Relaxed structures from a DFT study of interstitial H near the interface of HfO2/SiO2 on Si(001)

They can include metastable forms and reference structures, such as a clean host or a free molecule. Learned potentials proposed many of the starting structures, and made any amorphous part.

A periodic cell (H5Hf33O130Si122, charge +1), relaxed in r2SCAN:
290
Lattice="10.8885 0 0 0 10.8885 0 1.0762 -0.3654 37.9438" pbc="T T T"
O 2.855 2.726 0.134
O 8.317 8.11 0.191
Si 9.463 9.264 0.25
Si 4.035 3.851 0.271
Si 1.59 1.731 0.398
Si 2.004 7.042 0.357
Si 4.103 9.384 0.403
Si 7.513 1.794 0.548
Si 7.2 6.966 0.48
Si 9.182 3.575 0.588
Si 0.242 8.14 1.528
Si 2.824 0.047 1.598
Si 5.675 2.773 1.637
Si 8.483 0.016 1.699
Si 3.028 5.457 1.705
Si 5.632 8.189 1.729
Si 0.1 2.759 1.839
Si 8.306 5.379 1.783
Si 4.27 1.372 2.961
Si 9.783 6.788 2.984
Si 1.529 9.525 2.985
Si 7.033 9.567 3.033
Si 6.926 4.095 3.145
Si 1.56 4.152 3.056
Si 4.341 6.798 3.115
Si 9.782 1.289 3.18
Si 5.626 0.019 4.371
Si 2.926 2.732 4.363
Si 8.347 2.698 4.429
Si 0.212 5.482 4.428
Si 2.91 8.182 4.373
Si 8.4 8.159 4.357
Si 5.643 5.459 4.521
Si 0.254 10.83 4.481
Si 1.604 1.365 5.779
Si 6.979 1.354 5.771
Si 4.248 4.073 5.791
Si 9.731 4.083 5.765
Si 1.565 6.838 5.771
Si 7.053 6.827 5.795
Si 4.282 9.534 5.753
Si 9.731 9.49 5.784
Si 8.357 -0.013 7.105
Si 0.209 2.719 7.125
Si 5.632 2.719 7.128
Si 2.906 5.464 7.125
Si 5.655 8.181 7.131
Si 2.946 0.008 7.152
Si 8.388 5.439 7.155
Si 11.089 8.151 7.154
Si 9.712 1.348 8.472
Si 4.312 1.367 8.517
Si 1.558 4.108 8.485
Si 6.994 4.069 8.491
Si 4.283 6.802 8.489
Si 9.738 6.798 8.529
Si 1.562 9.521 8.494
Si 7.024 9.535 8.498
Si 11.049 -0.034 9.832
Si 8.339 2.689 9.849
Si 2.948 2.77 9.828
Si 5.69 0.009 9.866
Si 5.641 5.435 9.852
Si 11.094 5.437 9.88
Si 2.936 8.173 9.86
Si 8.365 8.168 9.875
Si 1.56 1.367 11.073
Si 9.684 4.067 11.183
Si 1.56 6.825 11.229
Si 6.982 6.803 11.215
Si 4.343 9.529 11.2
Si 7.027 1.331 11.294
Si 4.31 4.092 11.261
Si 9.698 9.523 11.277
Si 2.959 0.078 12.415
Si 11.053 2.638 12.429
Si 5.662 2.705 12.645
Si 2.948 5.5 12.587
Si 8.345 5.451 12.558
Si 5.677 8.172 12.628
Si 11.086 8.171 12.618
Si 8.325 -0.067 12.722
Si 1.504 4.046 13.702
Si 1.663 9.612 13.776
Si 9.796 1.304 13.938
Si 4.276 1.304 13.95
Si 7.043 4.07 13.993
Si 9.69 6.798 13.966
Si 4.218 6.919 14.03
Si 6.978 9.45 14.185
Si 2.616 2.539 15.051
Si 10.922 5.177 15.089
Si 0.579 0.208 15.205
Si 8.747 2.937 15.205
Si 5.869 5.735 15.179
Si 3.268 8.772 15.251
Si 5.085 10.393 15.271
Si 8.17 7.789 15.511
O 1.572 1.439 15.666
O 9.846 4.063 15.702
O 6.966 6.703 15.888
H 0.837 5.799 16.166
O 3.067 3.433 16.397
H 4.14 4.657 16.362
O 8.193 2.157 16.533
O 4.961 5.194 16.632
O 11.215 10.269 16.6
H 5.363 -0.067 16.673
O 2.48 8.631 16.714
O 8.861 8.066 16.976
Si 1.276 9.35 17.567
O 6.53 3.585 17.848
Si 7.895 2.698 18.027
Si 2.565 3.349 17.973
O 10.015 5.9 17.992
O 1.074 3.978 18.093
Si 5.336 4.577 18.204
Si 9.762 7.491 18.214
O 11.2 8.231 18.218
O 2.676 1.846 18.495
O 9.253 3.446 18.518
O 3.839 4.151 18.648
Si 10.502 4.501 18.675
O 1.959 10.23 18.736
O 7.396 1.535 18.994
O 5.939 5.606 19.263
Si 2.079 0.749 19.534
O 8.987 7.74 19.636
O 0.594 1.311 19.892
O 6.673 10.088 19.988
O 10.74 4.771 20.231
Si 7.54 0.557 20.27
O 9.147 0.301 20.384
Si 6.405 5.234 20.808
O 2.971 0.618 20.861
Si 10.396 1.066 21.046
O 7.842 4.558 21.024
Si 9.197 8.018 21.23
Hf 5.995 8.845 21.347
O 5.287 4.2 21.4
O 6.401 6.706 21.483
O 3.256 5.787 21.644
O 10.377 8.978 21.558
O 7.111 1.21 21.67
Hf 9.718 4.492 21.846
O 4.139 8.257 21.823
O 10.03 2.449 21.881
O 2.875 3.164 22.149
O 9.32 6.606 22.077
O 1.547 7.72 22.14
O 7.869 8.608 22.067
Si 3.896 4.399 22.182
O 11.029 0.303 22.327
Si 3.016 7.219 22.35
O 5.362 10.331 22.588
Hf 3.176 1.06 22.792
O 11.299 4.835 23.137
Hf 0.693 9.257 23.116
Hf 7.593 6.69 23.346
O 2.583 9.983 23.274
Hf 6.587 0.874 23.562
O 4.918 1.998 23.594
O 1.599 1.836 23.71
O 3.844 4.64 23.833
O 6.477 5.053 23.79
O 8.865 4.894 23.938
Hf 10.442 1.562 23.959
O 8.416 2.017 24.004
O 3.356 7.25 24.025
O 5.879 7.665 24.007
Hf 4.426 9.238 24.144
Hf 1.855 3.85 24.169
Hf 10.438 6.055 24.737
O 11.469 7.851 24.651
O 10.641 10.625 24.726
O 8.744 7.485 24.79
O 6.228 10.171 24.896
O 3.724 0.358 25.047
Hf 7.503 3.64 25.004
Hf 5.045 5.958 24.968
O 11.011 3.096 25.248
O 1.39 5.503 25.456
O 6.592 1.697 25.554
Hf 4.552 2.225 25.737
O 2.725 3.033 25.886
O 5.59 4.042 25.898
Hf 2.16 7.339 26.007
O 3.72 8.796 26.035
O 6.709 6.294 26.298
O 3.766 6.049 26.491
O 8.607 9.792 26.523
O 9.8 6.015 26.606
Hf 6.82 -0.23 26.771
O 1.461 0.798 26.837
Hf 8.304 7.611 26.791
Hf 10.525 10.445 26.788
O 7.999 3.781 26.893
O 1.282 9.139 26.863
Hf 3.019 10.494 26.913
O 9.929 1.478 27.024
Hf 0.94 2.736 27.157
O 4.699 0.896 27.348
O 6.505 8.824 27.555
Hf 6.513 4.936 27.877
O 9.973 7.961 28.023
O 1.951 6.923 28.061
O 7.274 1.15 28.192
O 10.393 3.934 28.196
O 2.249 3.804 28.309
Hf 8.879 2.516 28.375
O 4.914 3.668 28.411
Hf 3.379 5.487 28.483
O 8.022 6.194 28.535
Hf 9.955 5.871 28.755
O 5.227 6.397 28.833
O 2.769 9.743 28.865
O 10.622 10.353 28.864
Hf 0.834 8.53 28.976
Hf 5.604 1.898 29.202
O 0.925 1.885 29.334
O 7.3 3.494 29.394
Hf 5.767 8.337 29.388
O 5.415 10.496 29.648
O 3.732 1.524 29.886
O 11.077 6.949 30.107
Hf 2.356 2.984 30.195
O 9.28 1.902 30.265
O 2.916 5.123 30.368
O 7.379 8.207 30.367
Hf 3.615 10.38 30.518
Hf 10.9 0.507 30.58
O 9.536 4.687 30.731
O 4.404 8.485 30.882
O 0.911 9.378 30.88
O 5.849 2.524 31.229
Hf 7.927 3.264 31.391
O 1.943 0.876 31.592
O 1.053 3.709 31.64
Si 7.709 8.415 31.936
Si 10.575 4.523 31.951
O 3.498 3.393 32.064
O 7.069 4.944 32.069
Hf 11.162 7.884 32.138
O 2.394 7.227 32.249
O 9.171 7.855 32.197
O 9.878 0.109 32.266
O 7.46 9.966 32.297
Si 4.828 2.612 32.505
Hf 2.514 5.201 32.452
O 7.803 1.721 32.616
O 11.233 5.831 32.618
O 3.203 9.851 32.687
O 6.498 7.604 32.756
Si 8.403 0.26 32.91
O 4.257 1.126 32.867
O 4.719 5.957 32.935
Si 2.741 0.489 32.982
Hf 4.052 7.967 32.956
O 9.755 3.607 33.052
Si 6.369 5.951 33.088
O 5.436 3.323 33.841
O 11.19 8.73 33.929
O 1.918 0.789 34.303
O 2.432 5.207 34.412
O 8.257 0.075 34.532
O 7.177 5.843 34.502
Si 9.975 3.448 34.715
O 3.407 7.625 34.811
O 11.5 2.893 35.058
O 8.78 2.519 35.245
O 9.249 7.473 35.238
O 3.48 2.545 35.322
O 9.631 4.921 35.271
Si 1.947 1.965 35.43
Si 5.107 2.802 35.367
Si 2.433 6.459 35.432
Si 10.746 8.143 35.357
Si 7.805 1.249 35.546
O 6.192 1.575 35.514
Si 8.477 6.065 35.464
O 11.815 6.987 35.726
O 5.432 3.806 36.614
O 10.798 9.225 36.601
O 1.852 1.274 36.896
O 2.861 5.887 36.896
O 8.153 0.785 37.046
O 7.857 5.992 36.966
H 5.832 9.591 37.14
H 10.748 3.636 37.206
O 4.096 7.883 37.874

A periodic cell (H5Hf33O130Si122, charge -1), relaxed in r2SCAN:
290
Lattice="10.8885 0 0 0 10.8885 0 1.0762 -0.3654 37.9438" pbc="T T T"
O 2.861 2.726 0.108
O 8.325 8.107 0.162
Si 9.466 9.266 0.247
Si 4.039 3.853 0.272
Si 1.6 1.732 0.403
Si 2.009 7.046 0.361
Si 4.109 9.38 0.392
Si 7.206 6.97 0.481
Si 7.517 1.795 0.552
Si 9.188 3.574 0.583
Si 0.249 8.146 1.524
Si 2.835 0.045 1.589
Si 5.681 2.778 1.633
Si 8.491 0.017 1.697
Si 3.034 5.462 1.702
Si 5.638 8.194 1.722
Si 0.108 2.765 1.834
Si 8.316 5.382 1.775
Si 4.279 1.371 2.953
Si 9.792 6.79 2.978
Si 1.539 9.528 2.98
Si 7.04 9.57 3.028
Si 6.936 4.1 3.139
Si 1.567 4.157 3.052
Si 4.35 6.801 3.11
Si 9.793 1.293 3.175
Si 2.936 2.734 4.35
Si 8.41 8.162 4.348
Si 5.637 0.023 4.366
Si 8.357 2.703 4.424
Si 0.221 5.488 4.424
Si 2.921 8.186 4.37
Si 5.652 5.462 4.514
Si 0.268 10.836 4.474
Si 4.294 9.538 5.749
Si 1.62 1.373 5.768
Si 6.989 1.358 5.766
Si 4.257 4.072 5.778
Si 9.741 4.089 5.762
Si 1.576 6.842 5.767
Si 7.065 6.831 5.784
Si 9.743 9.495 5.772
Si 2.963 0.021 7.143
Si 8.373 -0.009 7.095
Si 0.229 2.727 7.115
Si 5.641 2.724 7.12
Si 8.396 5.448 7.149
Si 2.918 5.46 7.113
Si 0.21 8.159 7.144
Si 5.671 8.182 7.122
Si 4.327 1.376 8.517
Si 9.733 1.355 8.454
Si 1.573 4.112 8.484
Si 7 4.077 8.48
Si 4.303 6.792 8.471
Si 9.748 6.808 8.521
Si 1.577 9.532 8.475
Si 7.04 9.539 8.487
Si 11.07 -0.021 9.818
Si 8.36 2.7 9.82
Si 2.967 2.781 9.834
Si 2.956 8.173 9.816
Si 5.717 0.017 9.855
Si 5.647 5.429 9.856
Si 11.104 5.45 9.868
Si 8.375 8.175 9.874
Si 1.574 1.373 11.072
Si 9.687 4.081 11.164
Si 1.592 6.837 11.195
Si 6.994 6.803 11.213
Si 4.364 9.511 11.155
Si 7.059 1.355 11.27
Si 4.322 4.094 11.287
Si 9.719 9.539 11.264
Si 2.995 0.05 12.366
Si 11.055 2.667 12.409
Si 5.699 2.696 12.646
Si 8.347 5.445 12.564
Si 2.945 5.521 12.587
Si 5.674 8.166 12.616
Si 11.122 8.184 12.582
Si 8.364 -0.03 12.708
Si 1.516 4.048 13.675
Si 1.684 9.628 13.747
Si 4.309 1.255 13.88
Si 9.835 1.343 13.943
Si 9.735 6.809 13.923
Si 7.012 4.104 14.015
Si 4.242 6.897 14.033
Si 7.011 9.464 14.131
H 4.066 3.831 14.531
Si 2.906 2.758 14.983
Si 10.947 5.176 15.054
Si 0.721 0.336 15.155
Si 8.741 2.984 15.18
Si 3.291 8.765 15.205
Si 5.109 10.376 15.21
Si 5.816 5.716 15.296
Si 8.211 7.818 15.434
O 1.753 1.523 15.492
O 9.845 4.102 15.7
O 7.035 6.736 15.748
H 0.85 5.807 16.137
O 8.162 2.228 16.518
O 3.039 3.376 16.502
H 5.391 -0.064 16.606
O 11.323 10.401 16.568
O 5.107 5.41 16.742
O 2.502 8.655 16.684
O 8.874 8.11 16.931
Si 1.319 9.415 17.514
O 6.414 3.522 17.947
Si 7.831 2.744 18.008
Si 2.563 3.404 18.008
O 10.043 5.964 17.992
O 1.031 3.985 18.14
Si 5.268 4.651 18.14
Si 9.778 7.555 18.163
O 11.194 8.336 18.182
O 9.171 3.536 18.522
Si 10.469 4.536 18.647
O 2.673 1.931 18.653
O 3.79 4.251 18.716
O 2.017 10.25 18.724
O 7.483 1.505 18.97
O 5.937 5.58 19.304
Si 2.066 0.755 19.543
O 9.007 7.779 19.618
O 11.432 1.235 19.894
O 6.642 10.095 19.99
O 10.678 4.795 20.229
Si 7.515 0.565 20.26
O 9.098 0.247 20.499
Si 6.359 5.193 20.813
O 2.907 0.579 20.915
Si 10.377 1.027 21.067
O 7.801 4.544 21.125
Si 9.185 8.004 21.213
Hf 5.981 8.808 21.299
O 5.262 4.16 21.454
O 6.348 6.667 21.523
O 7.039 1.242 21.644
O 10.346 8.964 21.612
O 3.233 5.769 21.677
Hf 9.697 4.473 21.827
O 10.029 2.423 21.904
O 4.132 8.246 21.914
O 7.835 8.575 22.041
O 9.304 6.594 22.077
O 2.821 3.156 22.19
Si 3.866 4.374 22.2
O 1.532 7.706 22.167
O 11.04 0.29 22.356
Si 2.996 7.194 22.384
O 5.39 10.279 22.58
Hf 3.123 1.043 22.807
Hf 0.676 9.245 23.137
O 11.273 4.826 23.157
Hf 7.566 6.639 23.32
O 2.569 9.961 23.316
Hf 6.559 0.865 23.528
O 4.884 1.97 23.591
O 1.569 1.825 23.759
O 6.453 5.015 23.831
O 3.823 4.609 23.861
Hf 10.417 1.552 23.96
O 8.39 1.996 24.006
O 8.842 4.878 23.961
O 3.328 7.211 24.061
O 5.867 7.619 24.055
Hf 4.431 9.196 24.123
Hf 1.827 3.84 24.18
Hf 10.412 6.044 24.735
O 11.443 7.84 24.674
O 10.611 10.614 24.743
O 8.708 7.461 24.787
O 6.205 10.159 24.894
Hf 7.49 3.618 25.015
Hf 5.025 5.932 24.99
O 3.702 0.352 25.068
O 10.977 3.087 25.269
O 6.566 1.682 25.549
O 1.361 5.492 25.477
Hf 4.527 2.211 25.723
O 2.701 3.021 25.909
O 5.575 4.022 25.944
Hf 2.142 7.327 26.012
O 3.703 8.783 26.033
O 6.682 6.283 26.336
O 3.744 6.031 26.515
O 8.586 9.777 26.526
O 9.768 6.004 26.611
Hf 6.804 -0.233 26.753
Hf 8.281 7.594 26.779
Hf 10.506 10.427 26.792
O 1.439 0.783 26.854
O 7.981 3.766 26.911
O 1.267 9.13 26.873
Hf 3.008 10.484 26.903
O 9.908 1.459 27.039
Hf 0.923 2.723 27.157
O 4.678 0.901 27.358
O 6.473 8.83 27.557
Hf 6.494 4.922 27.896
O 9.96 7.954 28.019
O 1.932 6.914 28.075
O 7.251 1.141 28.194
O 10.374 3.922 28.205
O 2.222 3.802 28.323
Hf 8.861 2.504 28.379
O 4.887 3.678 28.463
Hf 3.364 5.48 28.495
O 8.008 6.179 28.554
Hf 9.939 5.863 28.748
O 5.208 6.398 28.853
O 2.759 9.729 28.869
O 10.603 10.341 28.878
Hf 11.708 8.519 28.977
Hf 5.582 1.885 29.205
O 0.91 1.875 29.35
O 7.283 3.476 29.406
Hf 5.748 8.338 29.386
O 5.395 10.497 29.667
O 3.71 1.514 29.896
O 11.053 6.943 30.111
Hf 2.342 2.978 30.2
O 9.264 1.888 30.273
O 2.89 5.119 30.382
O 7.364 8.211 30.364
Hf 3.59 10.371 30.522
Hf 10.885 0.497 30.585
O 9.522 4.672 30.738
O 4.388 8.479 30.887
O 0.908 9.367 30.885
O 5.835 2.507 31.237
Hf 7.913 3.25 31.394
O 1.928 0.862 31.604
O 1.039 3.692 31.652
Si 7.695 8.408 31.933
Si 10.56 4.508 31.956
O 3.487 3.384 32.07
O 7.056 4.935 32.068
Hf 11.15 7.873 32.137
O 9.157 7.848 32.193
O 9.865 0.097 32.274
O 2.379 7.216 32.254
O 7.446 9.956 32.305
Si 4.815 2.601 32.511
Hf 2.497 5.188 32.459
O 7.791 1.709 32.622
O 11.219 5.819 32.62
O 3.192 9.84 32.698
O 6.486 7.595 32.752
Si 8.391 0.25 32.918
O 4.243 1.116 32.876
O 4.709 5.948 32.939
Si 2.729 0.478 32.992
Hf 4.039 7.956 32.956
O 9.741 3.595 33.058
Si 6.359 5.941 33.088
O 5.429 3.315 33.841
O 11.179 8.726 33.922
O 1.907 0.779 34.311
O 2.424 5.202 34.417
O 8.244 0.067 34.539
O 7.171 5.838 34.498
Si 9.966 3.44 34.722
O 3.397 7.62 34.809
O 11.493 2.885 35.053
O 8.768 2.512 35.243
O 9.241 7.469 35.224
O 3.471 2.543 35.31
O 9.622 4.917 35.268
Si 1.941 1.959 35.437
Si 5.099 2.799 35.372
Si 2.425 6.455 35.439
Si 10.737 8.142 35.355
O 6.182 1.567 35.512
Si 8.47 6.063 35.466
Si 7.795 1.242 35.555
O 11.804 6.98 35.713
O 5.431 3.81 36.605
O 10.797 9.227 36.589
O 1.853 1.27 36.897
O 2.853 5.886 36.897
O 8.149 0.778 37.048
O 7.851 5.995 36.962
H 5.833 9.583 37.121
H 10.743 3.627 37.193
O 4.105 7.878 37.852

A periodic cell (H5Hf33O130Si122, charge -1), relaxed in r2SCAN:
290
Lattice="10.8885 0 0 0 10.8885 0 1.0762 -0.3654 37.9438" pbc="T T T"
O 2.857 2.732 0.102
O 8.319 8.116 0.155
Si 9.464 9.271 0.244
Si 4.036 3.857 0.27
Si 1.597 1.736 0.4
Si 2.005 7.049 0.36
Si 4.103 9.385 0.395
Si 7.204 6.976 0.476
Si 7.514 1.799 0.551
Si 9.184 3.579 0.582
Si 0.243 8.149 1.522
Si 2.828 0.051 1.59
Si 5.676 2.782 1.631
Si 8.485 0.02 1.695
Si 3.03 5.464 1.702
Si 5.634 8.197 1.721
Si 0.105 2.767 1.833
Si 8.312 5.388 1.77
Si 4.271 1.379 2.953
Si 9.785 6.796 2.977
Si 1.53 9.533 2.978
Si 7.034 9.574 3.028
Si 6.93 4.107 3.133
Si 1.562 4.159 3.053
Si 4.345 6.805 3.109
Si 9.786 1.296 3.174
Si 5.628 0.029 4.363
Si 2.93 2.737 4.357
Si 8.348 2.709 4.418
Si 0.213 5.491 4.422
Si 2.911 8.19 4.366
Si 8.403 8.166 4.351
Si 5.648 5.466 4.513
Si 0.256 10.836 4.475
Si 4.283 9.544 5.744
Si 1.606 1.372 5.77
Si 6.979 1.367 5.761
Si 4.253 4.081 5.781
Si 9.73 4.093 5.757
Si 1.567 6.846 5.765
Si 7.058 6.835 5.788
Si 9.732 9.498 5.779
Si 2.949 0.017 7.144
Si 8.355 -0.002 7.093
Si 0.212 2.728 7.112
Si 5.637 2.732 7.122
Si 2.91 5.469 7.113
Si 5.66 8.193 7.117
Si 11.088 8.155 7.149
Si 8.39 5.449 7.152
Si 4.313 1.379 8.507
Si 9.709 1.365 8.454
Si 1.557 4.117 8.472
Si 6.996 4.082 8.491
Si 4.295 6.807 8.469
Si 9.74 6.806 8.531
Si 1.564 9.527 8.483
Si 7.026 9.545 8.487
Si 11.041 -0.023 9.807
Si 8.359 2.715 9.843
Si 2.948 2.784 9.817
Si 5.654 5.463 9.849
Si 2.945 8.17 9.835
Si 5.691 0.023 9.852
Si 11.086 5.427 9.876
Si 8.348 8.166 9.87
Si 1.544 1.379 11.049
Si 4.314 4.114 11.242
Si 9.648 4.12 11.21
Si 1.573 6.817 11.202
Si 7.023 6.777 11.24
Si 4.347 9.523 11.175
Si 7.03 1.361 11.265
Si 9.696 9.53 11.252
Si 2.928 0.054 12.368
Si 11.044 2.666 12.404
Si 5.641 2.706 12.604
Si 2.956 5.51 12.59
Si 5.684 8.166 12.602
Si 11.084 8.154 12.57
Si 8.324 -0.041 12.687
Si 8.212 5.331 12.654
Si 1.515 4.036 13.699
Si 1.641 9.588 13.73
Si 9.679 6.766 13.846
Si 4.239 1.284 13.858
Si 9.782 1.335 13.912
Si 4.256 6.913 14.026
Si 6.99 9.469 14.142
Si 6.639 3.715 14.478
Si 2.625 2.508 15.036
Si 10.897 5.184 15.033
Si 0.555 0.19 15.148
Si 8.716 2.926 15.243
Si 3.269 8.765 15.194
Si 5.069 10.401 15.196
Si 5.814 5.745 15.336
H 5.829 2.811 15.431
Si 8.243 7.804 15.415
O 1.563 1.395 15.611
O 9.807 4.096 15.67
O 7.073 6.715 15.72
H 0.798 5.81 16.12
O 3.069 3.33 16.378
H 5.324 -0.032 16.594
O 8.352 2.121 16.64
O 11.199 10.261 16.563
O 2.489 8.656 16.678
O 5.077 5.536 16.795
O 8.906 8.055 16.924
Si 1.283 9.365 17.518
Si 2.648 3.365 17.932
O 6.623 3.695 17.854
O 10.068 5.911 18.011
Si 7.936 2.764 18.055
O 1.139 3.994 18.116
Si 5.363 4.685 18.119
Si 9.791 7.5 18.168
O 11.218 8.258 18.22
O 2.706 1.872 18.534
O 9.304 3.479 18.611
O 3.913 4.134 18.635
Si 10.575 4.516 18.675
O 1.957 10.247 18.709
O 7.396 1.627 19.057
O 5.936 5.6 19.335
Si 2.086 0.76 19.504
O 9.008 7.743 19.615
O 0.6 1.313 19.894
O 6.677 10.121 19.99
O 10.803 4.805 20.249
Si 7.544 0.595 20.268
O 9.145 0.304 20.402
Si 6.394 5.208 20.828
O 2.95 0.599 20.866
Si 10.407 1.066 21.037
O 7.846 4.568 21.107
Si 9.21 8.006 21.203
Hf 6.014 8.829 21.3
O 5.307 4.165 21.471
O 6.383 6.683 21.535
O 10.377 8.973 21.569
O 7.124 1.214 21.694
O 3.274 5.776 21.667
Hf 9.746 4.497 21.81
O 10.045 2.444 21.896
O 4.165 8.256 21.9
O 7.869 8.59 22.038
O 9.341 6.609 22.086
O 1.564 7.716 22.146
O 2.859 3.163 22.174
Si 3.902 4.382 22.201
O 11.041 0.3 22.325
Si 3.027 7.203 22.369
O 5.407 10.295 22.581
Hf 3.158 1.052 22.772
Hf 0.699 9.253 23.108
O 11.303 4.835 23.154
Hf 7.594 6.653 23.327
O 2.589 9.978 23.285
Hf 6.59 0.861 23.556
O 4.912 1.972 23.588
O 1.599 1.827 23.728
O 6.481 5.027 23.829
Hf 10.442 1.559 23.941
O 3.846 4.617 23.859
O 8.421 2.005 24.024
O 8.87 4.888 23.957
O 3.353 7.223 24.047
O 5.891 7.631 24.055
Hf 4.448 9.206 24.119
Hf 1.853 3.841 24.173
Hf 10.437 6.055 24.729
O 11.472 7.849 24.651
O 10.637 10.621 24.726
O 8.735 7.475 24.789
O 6.226 10.156 24.902
Hf 7.518 3.628 25.013
Hf 5.05 5.942 24.987
O 3.726 0.35 25.06
O 11.008 3.083 25.256
O 1.384 5.497 25.47
O 6.589 1.685 25.558
Hf 4.549 2.215 25.717
O 2.723 3.024 25.9
O 5.597 4.027 25.936
Hf 2.162 7.334 26.003
O 3.721 8.787 26.027
O 6.705 6.288 26.331
O 3.765 6.039 26.508
O 8.607 9.787 26.526
O 9.794 6.012 26.606
Hf 6.822 -0.23 26.763
O 1.46 0.789 26.844
Hf 8.302 7.601 26.781
Hf 10.528 10.438 26.779
O 8.003 3.774 26.909
O 1.284 9.134 26.863
Hf 3.027 10.489 26.897
O 9.929 1.468 27.036
Hf 0.942 2.728 27.151
O 4.696 0.905 27.353
O 6.497 8.83 27.558
Hf 6.513 4.927 27.892
O 9.975 7.959 28.019
O 1.949 6.92 28.067
O 7.272 1.146 28.198
O 10.396 3.928 28.199
O 2.242 3.805 28.314
Hf 8.882 2.51 28.377
O 4.906 3.683 28.456
Hf 3.38 5.485 28.488
O 8.027 6.183 28.55
Hf 9.959 5.868 28.745
O 5.225 6.401 28.848
O 2.775 9.734 28.862
O 10.624 10.348 28.866
Hf 0.836 8.526 28.97
Hf 5.599 1.893 29.202
O 0.927 1.879 29.341
O 7.3 3.482 29.402
Hf 5.762 8.34 29.385
O 5.411 10.499 29.659
O 3.727 1.52 29.891
O 11.074 6.948 30.106
Hf 2.357 2.983 30.194
O 9.284 1.896 30.27
O 2.904 5.125 30.375
O 7.378 8.213 30.361
Hf 3.605 10.377 30.517
Hf 10.9 0.502 30.578
O 9.537 4.679 30.731
O 4.402 8.484 30.884
O 0.921 9.373 30.879
O 5.849 2.514 31.233
Hf 7.929 3.257 31.391
O 1.942 0.868 31.596
O 1.052 3.698 31.646
Si 7.709 8.412 31.93
Si 10.574 4.515 31.951
O 3.5 3.391 32.063
O 7.067 4.941 32.061
Hf 11.164 7.879 32.133
O 2.392 7.223 32.249
O 9.171 7.85 32.187
O 9.879 0.1 32.266
O 7.461 9.96 32.3
Si 4.828 2.608 32.507
Hf 2.511 5.195 32.454
O 7.805 1.713 32.613
O 11.234 5.825 32.614
O 6.498 7.6 32.748
O 3.204 9.846 32.692
Si 8.406 0.254 32.912
O 4.255 1.122 32.869
O 4.72 5.954 32.932
Si 2.74 0.484 32.986
Hf 4.051 7.962 32.954
O 9.751 3.603 33.051
Si 6.37 5.946 33.083
O 5.439 3.323 33.837
O 11.187 8.732 33.918
O 1.915 0.785 34.302
O 2.435 5.208 34.411
O 8.256 0.073 34.533
O 7.18 5.84 34.493
Si 9.974 3.446 34.717
O 3.407 7.624 34.805
O 11.501 2.891 35.045
O 8.775 2.518 35.234
O 9.248 7.473 35.217
O 3.478 2.546 35.303
O 9.631 4.923 35.263
Si 1.948 1.964 35.431
Si 5.106 2.803 35.368
Si 2.433 6.46 35.435
Si 10.744 8.148 35.35
Si 7.803 1.248 35.549
O 6.189 1.572 35.504
Si 8.477 6.068 35.462
O 11.812 6.986 35.705
O 5.434 3.813 36.602
O 10.801 9.231 36.586
O 1.855 1.274 36.89
O 2.857 5.89 36.894
O 8.155 0.786 37.042
O 7.854 6 36.956
H 5.826 9.589 37.123
H 10.74 3.625 37.19
O 4.099 7.883 37.854
